Relaxed crystal structures

CaF2 (P63/mmc), relaxed in r2SCAN:
{"group": "P6_3/mmc", "cell": {"a": 3.861, "c": 5.58}, "sites": [["Ca", "2c", "1/3", "2/3", 0.25], ["F", "2a", 0, 0, 0], ["F", "2d", "1/3", "2/3", 0.75]]}

Ca7GdF16 (P-6m2), relaxed in r2SCAN:
{"group": "P-6m2", "cell": {"a": 7.735, "c": 5.829}, "sites": [["Gd", "1a", 0, 0, 0], ["Ca", "3j", 0.501, 0.499, 0], ["Ca", "3k", 0.1691, 0.8309, 0.5], ["Ca", "1f", "2/3", "1/3", 0.5], ["F", "3j", 0.1717, 0.8283, 0], ["F", "1e", "2/3", "1/3", 0], ["F", "1b", 0, 0, 0.5], ["F", "3k", 0.5027, 0.4973, 0.5], ["F", "6n", 0.8376, 0.1624, 0.2434], ["F", "2h", "1/3", "2/3", 0.2586]]}

NaCa6GdF16 (P-6m2), relaxed in r2SCAN:
{"group": "P-6m2", "cell": {"a": 7.751, "c": 5.618}, "sites": [["Gd", "1a", 0, 0, 0], ["Ca", "3j", 0.5027, 0.4973, 0], ["Ca", "3k", 0.17, 0.83, 0.5], ["Na", "1f", "2/3", "1/3", 0.5], ["F", "3j", 0.173, 0.827, 0], ["F", "1e", "2/3", "1/3", 0], ["F", "1b", 0, 0, 0.5], ["F", "3k", 0.5043, 0.4957, 0.5], ["F", "6n", 0.8491, 0.1509, 0.2358], ["F", "2h", "1/3", "2/3", 0.2581]]}

Ca5GdF12 (R32), relaxed in r2SCAN:
{"group": "R32", "cell": {"a": 6.865, "c": 17.796}, "sites": [["Gd", "3a", 0, 0, 0], ["Ca", "6c", 0, 0, 0.3584], ["Ca", "9e", 0.3811, 0, 0.5], ["F", "9d", 0.371, 0, 0], ["F", "3b", 0, 0, 0.5], ["F", "6c", 0, 0, 0.223], ["F", "18f", 0.7381, 0.9617, 0.0948]]}

NaCa6GdF16 (P-6m2), relaxed in PBE0:
{"group": "P-6m2", "cell": {"a": 7.7, "c": 5.934}, "sites": [["Gd", "1a", 0, 0, 0], ["Ca", "3j", 0.502, 0.498, 0], ["Ca", "3k", 0.1694, 0.8306, 0.5], ["Na", "1f", "2/3", "1/3", 0.5], ["F", "3j", 0.1736, 0.8264, 0], ["F", "1e", "2/3", "1/3", 0], ["F", "1b", 0, 0, 0.5], ["F", "3k", 0.5051, 0.4949, 0.5], ["F", "6n", 0.8518, 0.1482, 0.2303], ["F", "2h", "1/3", "2/3", 0.261]]}

NaCa6GdF16 (P-6m2), relaxed in r2SCAN0:
{"group": "P-6m2", "cell": {"a": 7.71, "c": 5.599}, "sites": [["Gd", "1a", 0, 0, 0], ["Ca", "3j", 0.5025, 0.4975, 0], ["Ca", "3k", 0.1697, 0.8303, 0.5], ["Na", "1f", "2/3", "1/3", 0.5], ["F", "3j", 0.1724, 0.8276, 0], ["F", "1e", "2/3", "1/3", 0], ["F", "1b", 0, 0, 0.5], ["F", "3k", 0.5049, 0.4951, 0.5], ["F", "6n", 0.8498, 0.1502, 0.2352], ["F", "2h", "1/3", "2/3", 0.2579]]}

KCa6GdF16 (P-6m2), relaxed in r2SCAN:
{"group": "P-6m2", "cell": {"a": 7.847, "c": 5.651}, "sites": [["Gd", "1a", 0, 0, 0], ["Ca", "3j", 0.4985, 0.5015, 0], ["Ca", "3k", 0.1669, 0.8331, 0.5], ["K", "1f", "2/3", "1/3", 0.5], ["F", "3j", 0.1702, 0.8298, 0], ["F", "1e", "2/3", "1/3", 0], ["F", "1b", 0, 0, 0.5], ["F", "3k", 0.4915, 0.5085, 0.5], ["F", "6n", 0.8504, 0.1496, 0.2384], ["F", "2h", "1/3", "2/3", 0.239]]}

Ca7GdOF15 (P-6m2), relaxed in r2SCAN:
{"group": "P-6m2", "cell": {"a": 7.81, "c": 5.42}, "sites": [["Gd", "1a", 0, 0, 0], ["Ca", "3j", 0.5008, 0.4992, 0], ["Ca", "3k", 0.1633, 0.8367, 0.5], ["Ca", "1f", "2/3", "1/3", 0.5], ["F", "3j", 0.1669, 0.8331, 0], ["F", "1e", "2/3", "1/3", 0], ["O", "1b", 0, 0, 0.5], ["F", "3k", 0.5011, 0.4989, 0.5], ["F", "6n", 0.8311, 0.1689, 0.2384], ["F", "2h", "1/3", "2/3", 0.2451]]}

NaCa6GdF16 (Cm), relaxed in r2SCAN:
{"group": "Cm", "cell": {"a": 13.937, "b": 7.196, "c": 5.977, "beta": 92}, "sites": [["Na", "2a", -0.0072, 0, -0.0003], ["Ca", "2a", 0.1375, 0, 0.4938], ["Ca", "2a", 0.4933, 0, 0.0053], ["Ca", "4b", 0.2515, 0.2434, 0.0005], ["Ca", "4b", 0.3914, 0.2561, 0.5061], ["Gd", "2a", 0.6367, 0, 0.4895], ["F", "2a", 0.1539, 0, 0.1045], ["F", "2a", 0.2731, 0, 0.7326], ["F", "2a", 0.3594, 0, 0.2294], ["F", "2a", 0.4796, 0, 0.6215], ["F", "2a", 0.6588, 0, 0.098], ["F", "2a", 0.7775, 0, 0.7175], ["F", "2a", 0.858, 0, 0.2412], ["F", "2a", 0.985, 0, 0.6011], ["F", "4b", 0.0326, 0.281, 0.2981], ["F", "4b", 0.1205, 0.2633, 0.749], ["F", "4b", 0.2321, 0.249, 0.3893], ["F", "4b", 0.4061, 0.248, 0.8942]]}
